Relaxed structures from a DFT study of MoCp(CO) adsorbed on Mo(110)

They can include metastable forms and reference structures, such as a clean host or a free molecule. Learned potentials proposed many of the starting structures, and made any amorphous part.

A slab (C6H5Mo65O), relaxed in rev-vdW-DF2 with the first 32 atoms held:
77
Lattice="10.9074 0 0 -3.6358 10.2836 0 0 0 25" pbc="T T F"
Mo 0 0 6
Mo 2.727 0 6
Mo 5.454 0 6
Mo 8.181 0 6
Mo -0.909 2.571 6
Mo 1.818 2.571 6
Mo 4.545 2.571 6
Mo 7.272 2.571 6
Mo -1.818 5.142 6
Mo 0.909 5.142 6
Mo 3.636 5.142 6
Mo 6.363 5.142 6
Mo -2.727 7.713 6
Mo 0 7.713 6
Mo 2.727 7.713 6
Mo 5.454 7.713 6
Mo 0.909 1.285 8.226
Mo 3.636 1.285 8.226
Mo 6.363 1.285 8.226
Mo 9.089 1.285 8.226
Mo 0 3.856 8.226
Mo 2.727 3.856 8.226
Mo 5.454 3.856 8.226
Mo 8.181 3.856 8.226
Mo -0.909 6.427 8.226
Mo 1.818 6.427 8.226
Mo 4.545 6.427 8.226
Mo 7.272 6.427 8.226
Mo -1.818 8.998 8.226
Mo 0.909 8.998 8.226
Mo 3.636 8.998 8.226
Mo 6.363 8.998 8.226
Mo 2.727 0.018 10.447
Mo 1.864 2.603 10.424
Mo 4.585 2.574 10.448
Mo 2.687 7.707 10.434
Mo 5.414 7.695 10.447
Mo 8.124 7.69 10.446
Mo 5.437 0.005 10.492
Mo -0.871 2.574 10.46
Mo 7.306 2.554 10.472
Mo -1.815 5.136 10.463
Mo 3.637 5.147 10.464
Mo 6.364 5.123 10.453
Mo 0.906 5.151 10.461
Mo -0.014 7.72 10.46
Mo 4.559 10.274 10.49
Mo 7.245 10.27 10.486
Mo 1.002 1.404 12.62
Mo 5.489 3.841 12.587
Mo 0.018 3.897 12.611
Mo 2.745 3.851 12.581
Mo 8.201 3.875 12.593
Mo -0.899 6.412 12.614
Mo 4.539 6.392 12.576
Mo 7.258 6.404 12.598
Mo 1.773 6.468 12.583
Mo -1.859 8.924 12.558
Mo 3.597 8.984 12.606
Mo 3.644 1.317 12.666
Mo 6.475 1.309 12.709
Mo 0.896 9.001 12.696
Mo 9.165 1.319 12.78
Mo 6.307 8.894 12.8
C 2.326 0.058 14.077
O 3.652 0.049 14.381
Mo 0.268 0.005 14.474
C 3.28 10.124 14.634
C 7.694 1.106 14.69
C 4.271 9.017 14.76
C 9.098 0.771 15.101
H 7.26 1.986 15.18
H 3.943 8.082 15.224
C 5.567 9.578 15.233
H 2.318 10.047 15.154
H 9.538 1.45 15.848
H 5.962 9.122 16.158

A slab (C6H5Mo65O), relaxed in rev-vdW-DF2 with the first 32 atoms held:
77
Lattice="10.9074 0 0 -3.6358 10.2836 0 0 0 25" pbc="T T F"
Mo 0 0 6
Mo 2.727 0 6
Mo 5.454 0 6
Mo 8.181 0 6
Mo -0.909 2.571 6
Mo 1.818 2.571 6
Mo 4.545 2.571 6
Mo 7.272 2.571 6
Mo -1.818 5.142 6
Mo 0.909 5.142 6
Mo 3.636 5.142 6
Mo 6.363 5.142 6
Mo -2.727 7.713 6
Mo 0 7.713 6
Mo 2.727 7.713 6
Mo 5.454 7.713 6
Mo 0.909 1.285 8.226
Mo 3.636 1.285 8.226
Mo 6.363 1.285 8.226
Mo 9.089 1.285 8.226
Mo 0 3.856 8.226
Mo 2.727 3.856 8.226
Mo 5.454 3.856 8.226
Mo 8.181 3.856 8.226
Mo -0.909 6.427 8.226
Mo 1.818 6.427 8.226
Mo 4.545 6.427 8.226
Mo 7.272 6.427 8.226
Mo -1.818 8.998 8.226
Mo 0.909 8.998 8.226
Mo 3.636 8.998 8.226
Mo 6.363 8.998 8.226
Mo 2.734 0.025 10.447
Mo 7.257 2.55 10.441
Mo 6.358 5.118 10.448
Mo 0.022 7.745 10.441
Mo 0.008 -0.001 10.461
Mo 5.465 0.002 10.468
Mo 1.799 2.585 10.473
Mo 4.537 2.575 10.467
Mo 9.986 2.581 10.489
Mo 0.91 5.136 10.46
Mo 3.63 5.14 10.463
Mo 9.079 5.132 10.458
Mo -2.717 7.718 10.461
Mo 2.736 7.713 10.456
Mo 5.459 7.706 10.469
Mo 4.556 10.278 10.464
Mo 9.106 1.222 12.592
Mo 0.869 1.302 12.616
Mo 3.625 1.276 12.584
Mo 6.374 1.298 12.596
Mo 5.471 3.841 12.588
Mo 2.676 3.865 12.608
Mo 1.835 6.424 12.609
Mo 4.504 6.427 12.614
Mo -0.818 6.482 12.552
Mo 0.933 9.014 12.593
Mo 3.653 8.99 12.606
Mo 0.001 3.822 12.718
Mo 8.151 3.884 12.66
Mo 7.194 6.381 12.652
Mo -1.798 9.012 12.659
Mo 6.381 8.962 12.668
C 8.853 5.626 14.126
O 9.314 4.394 14.394
Mo -2.624 7.489 14.634
H -1.497 10.076 15.936
H 6.725 9.755 15.986
C -2.027 9.171 16.218
C 7.462 9.001 16.251
C -1.433 7.946 16.641
H -0.367 7.741 16.701
C 7.183 7.678 16.704
H 6.196 7.239 16.824
C -2.479 7.024 16.942
H 8.559 5.998 17.277

A slab (C6H5Mo65O), relaxed in rev-vdW-DF2 with the first 32 atoms held:
77
Lattice="10.9074 0 0 -3.6358 10.2836 0 0 0 25" pbc="T T F"
Mo 0 0 6
Mo 2.727 0 6
Mo 5.454 0 6
Mo 8.181 0 6
Mo -0.909 2.571 6
Mo 1.818 2.571 6
Mo 4.545 2.571 6
Mo 7.272 2.571 6
Mo -1.818 5.142 6
Mo 0.909 5.142 6
Mo 3.636 5.142 6
Mo 6.363 5.142 6
Mo -2.727 7.713 6
Mo 0 7.713 6
Mo 2.727 7.713 6
Mo 5.454 7.713 6
Mo 0.909 1.285 8.226
Mo 3.636 1.285 8.226
Mo 6.363 1.285 8.226
Mo 9.089 1.285 8.226
Mo 0 3.856 8.226
Mo 2.727 3.856 8.226
Mo 5.454 3.856 8.226
Mo 8.181 3.856 8.226
Mo -0.909 6.427 8.226
Mo 1.818 6.427 8.226
Mo 4.545 6.427 8.226
Mo 7.272 6.427 8.226
Mo -1.818 8.998 8.226
Mo 0.909 8.998 8.226
Mo 3.636 8.998 8.226
Mo 6.363 8.998 8.226
Mo 1.831 2.585 10.447
Mo 4.555 2.618 10.427
Mo 9.098 5.095 10.44
Mo 3.636 5.176 10.439
Mo 5.447 0.036 10.456
Mo 8.174 -0.001 10.457
Mo -0.898 2.561 10.46
Mo 7.281 2.572 10.461
Mo 0.92 5.134 10.487
Mo 6.365 5.144 10.46
Mo -0.027 7.722 10.489
Mo 2.689 7.738 10.485
Mo 5.436 7.712 10.457
Mo 8.178 7.677 10.451
Mo 7.274 10.227 10.452
Mo -0.911 10.261 10.504
Mo 0.832 1.224 12.561
Mo 6.381 1.303 12.603
Mo 9.072 1.289 12.611
Mo 3.727 1.4 12.613
Mo 8.219 3.818 12.585
Mo 5.445 3.874 12.577
Mo -0.927 6.324 12.585
Mo 4.51 6.444 12.597
Mo 7.222 6.418 12.564
Mo 1.838 6.52 12.643
Mo 3.638 9.029 12.601
Mo 6.349 8.97 12.599
Mo 0.022 3.866 12.705
Mo 2.74 3.88 12.654
Mo 0.905 9.095 12.81
Mo -1.874 8.915 12.866
C 2.043 2.156 14.061
O 1.599 3.402 14.382
C 0.628 7.548 14.485
Mo 2.682 0.288 14.583
C -0.867 7.312 14.553
H -1.244 6.262 14.72
H 1.297 6.714 14.832
C 0.811 8.835 15.229
C -1.46 8.311 15.431
H 1.793 9.146 15.588
H -2.44 8.174 15.886
C -0.396 9.09 16.007
H -0.429 9.575 16.989

A slab (C6H5Mo65O), relaxed in rev-vdW-DF2 with the first 32 atoms held:
77
Lattice="10.9074 0 0 -3.6358 10.2836 0 0 0 25" pbc="T T F"
Mo 0 0 6
Mo 2.727 0 6
Mo 5.454 0 6
Mo 8.181 0 6
Mo -0.909 2.571 6
Mo 1.818 2.571 6
Mo 4.545 2.571 6
Mo 7.272 2.571 6
Mo -1.818 5.142 6
Mo 0.909 5.142 6
Mo 3.636 5.142 6
Mo 6.363 5.142 6
Mo -2.727 7.713 6
Mo 0 7.713 6
Mo 2.727 7.713 6
Mo 5.454 7.713 6
Mo 0.909 1.285 8.226
Mo 3.636 1.285 8.226
Mo 6.363 1.285 8.226
Mo 9.089 1.285 8.226
Mo 0 3.856 8.226
Mo 2.727 3.856 8.226
Mo 5.454 3.856 8.226
Mo 8.181 3.856 8.226
Mo -0.909 6.427 8.226
Mo 1.818 6.427 8.226
Mo 4.545 6.427 8.226
Mo 7.272 6.427 8.226
Mo -1.818 8.998 8.226
Mo 0.909 8.998 8.226
Mo 3.636 8.998 8.226
Mo 6.363 8.998 8.226
Mo 1.84 2.602 10.442
Mo 0.915 5.167 10.447
Mo 5.439 7.691 10.441
Mo 4.539 10.26 10.447
Mo -0.9 2.576 10.462
Mo 4.554 2.571 10.455
Mo 7.276 2.564 10.469
Mo -1.81 5.142 10.46
Mo 3.647 5.144 10.468
Mo 6.374 5.136 10.465
Mo -0.019 7.727 10.473
Mo 2.718 7.717 10.467
Mo 8.167 7.723 10.489
Mo -0.907 10.277 10.46
Mo 1.812 10.282 10.462
Mo 7.262 10.274 10.459
Mo 1 1.339 12.552
Mo 3.654 1.282 12.608
Mo 6.324 1.287 12.615
Mo 5.471 3.849 12.606
Mo 2.751 3.873 12.591
Mo -0.948 6.442 12.615
Mo 1.807 6.417 12.584
Mo 4.556 6.441 12.596
Mo 7.288 6.365 12.593
Mo 0.858 9.006 12.609
Mo 3.653 8.985 12.588
Mo 9.014 1.243 12.653
Mo 8.198 3.821 12.669
Mo 0.016 3.867 12.658
Mo -1.815 8.965 12.717
Mo 6.332 9.027 12.66
C 10.65 0.483 14.126
O 7.493 9.542 14.393
Mo -0.788 2.35 14.643
H -1.6 5.027 15.941
H 1.05 4.491 15.964
C 0.256 3.8 16.234
C -1.142 4.084 16.229
C 0.425 2.453 16.673
C 9.072 2.918 16.673
H 1.37 1.924 16.766
H 7.994 2.816 16.77
C 10.042 1.911 16.95
H 9.835 0.898 17.287

A slab (C6H5Mo65O), relaxed in rev-vdW-DF2 with the first 32 atoms held:
77
Lattice="10.9074 0 0 -3.6358 10.2836 0 0 0 25" pbc="T T F"
Mo 0 0 6
Mo 2.727 0 6
Mo 5.454 0 6
Mo 8.181 0 6
Mo -0.909 2.571 6
Mo 1.818 2.571 6
Mo 4.545 2.571 6
Mo 7.272 2.571 6
Mo -1.818 5.142 6
Mo 0.909 5.142 6
Mo 3.636 5.142 6
Mo 6.363 5.142 6
Mo -2.727 7.713 6
Mo 0 7.713 6
Mo 2.727 7.713 6
Mo 5.454 7.713 6
Mo 0.909 1.285 8.226
Mo 3.636 1.285 8.226
Mo 6.363 1.285 8.226
Mo 9.089 1.285 8.226
Mo 0 3.856 8.226
Mo 2.727 3.856 8.226
Mo 5.454 3.856 8.226
Mo 8.181 3.856 8.226
Mo -0.909 6.427 8.226
Mo 1.818 6.427 8.226
Mo 4.545 6.427 8.226
Mo 7.272 6.427 8.226
Mo -1.818 8.998 8.226
Mo 0.909 8.998 8.226
Mo 3.636 8.998 8.226
Mo 6.363 8.998 8.226
Mo 0.022 0.031 10.442
Mo -0.902 2.596 10.446
Mo 3.622 5.12 10.441
Mo 2.721 7.689 10.447
Mo 2.737 -0.001 10.455
Mo 8.19 0.006 10.462
Mo 1.829 2.573 10.468
Mo 4.557 2.565 10.465
Mo 7.28 2.571 10.461
Mo 0.9 5.146 10.467
Mo 6.35 5.152 10.489
Mo 9.07 5.156 10.472
Mo -2.726 7.706 10.46
Mo -0.006 7.711 10.462
Mo 5.443 7.704 10.459
Mo 1.823 10.277 10.469
Mo 0.934 1.303 12.59
Mo 3.653 1.277 12.606
Mo -0.01 3.847 12.583
Mo 5.471 3.793 12.593
Mo 2.738 3.87 12.596
Mo 8.141 3.872 12.615
Mo -0.96 6.435 12.609
Mo 1.835 6.413 12.588
Mo -1.8 8.995 12.608
Mo 0.869 8.999 12.616
Mo 6.454 9.053 12.552
Mo 6.38 1.248 12.671
Mo 9.107 1.298 12.658
Mo 7.274 6.394 12.717
Mo 4.514 6.455 12.66
Mo 3.558 8.953 12.653
C 5.2 8.195 14.123
O 5.679 6.971 14.39
Mo 4.657 10.063 14.638
H 9.38 2.438 15.832
H 6.732 1.952 16.119
C 8.933 1.503 16.158
C 7.536 1.247 16.32
H 10.716 0.185 16.491
C 9.638 0.321 16.527
C 3.747 10.196 16.799
C 5.047 9.622 16.923
H 2.804 9.696 17.006
H 5.271 8.609 17.247

A slab (C6H5Mo65O), relaxed in rev-vdW-DF2 with the first 32 atoms held:
77
Lattice="10.9074 0 0 -3.6358 10.2836 0 0 0 25" pbc="T T F"
Mo 0 0 6
Mo 2.727 0 6
Mo 5.454 0 6
Mo 8.181 0 6
Mo -0.909 2.571 6
Mo 1.818 2.571 6
Mo 4.545 2.571 6
Mo 7.272 2.571 6
Mo -1.818 5.142 6
Mo 0.909 5.142 6
Mo 3.636 5.142 6
Mo 6.363 5.142 6
Mo -2.727 7.713 6
Mo 0 7.713 6
Mo 2.727 7.713 6
Mo 5.454 7.713 6
Mo 0.909 1.285 8.226
Mo 3.636 1.285 8.226
Mo 6.363 1.285 8.226
Mo 9.089 1.285 8.226
Mo 0 3.856 8.226
Mo 2.727 3.856 8.226
Mo 5.454 3.856 8.226
Mo 8.181 3.856 8.226
Mo -0.909 6.427 8.226
Mo 1.818 6.427 8.226
Mo 4.545 6.427 8.226
Mo 7.272 6.427 8.226
Mo -1.818 8.998 8.226
Mo 0.909 8.998 8.226
Mo 3.636 8.998 8.226
Mo 6.363 8.998 8.226
Mo 0.014 0.006 10.448
Mo 7.269 2.617 10.433
Mo -0.017 7.688 10.439
Mo 8.196 0.009 10.453
Mo -0.908 2.574 10.467
Mo 1.819 2.566 10.475
Mo 4.56 2.565 10.474
Mo 0.897 5.14 10.463
Mo 3.644 5.12 10.471
Mo 9.08 5.148 10.474
Mo 6.353 5.166 10.455
Mo 2.72 7.699 10.477
Mo 5.457 7.732 10.452
Mo 8.172 7.715 10.476
Mo -0.923 10.266 10.454
Mo 1.823 10.272 10.456
Mo 6.446 1.245 12.612
Mo 0.902 1.283 12.618
Mo 9.117 1.321 12.578
Mo 0.01 3.88 12.611
Mo 2.651 3.868 12.585
Mo 8.144 3.87 12.571
Mo 7.251 6.428 12.63
Mo -0.909 6.453 12.597
Mo 1.804 6.475 12.642
Mo -1.84 9.012 12.607
Mo 3.589 1.324 12.686
Mo 4.539 6.366 12.677
Mo 6.321 8.964 12.655
Mo 0.875 9.051 12.654
Mo 5.437 3.768 12.773
Mo 3.691 9.001 12.752
C 4.92 2.027 14.202
Mo 5.533 0.042 14.525
C 5.725 7.406 14.645
C 3.382 7.194 14.666
C 5.128 8.798 14.676
O 5.132 3.201 14.761
C 4.626 6.454 14.838
C 3.642 8.656 14.867
H 2.423 6.763 15.009
H 6.684 7.203 15.144
H 5.63 9.601 15.226
H 4.718 5.515 15.385
H 3.189 9.119 15.799
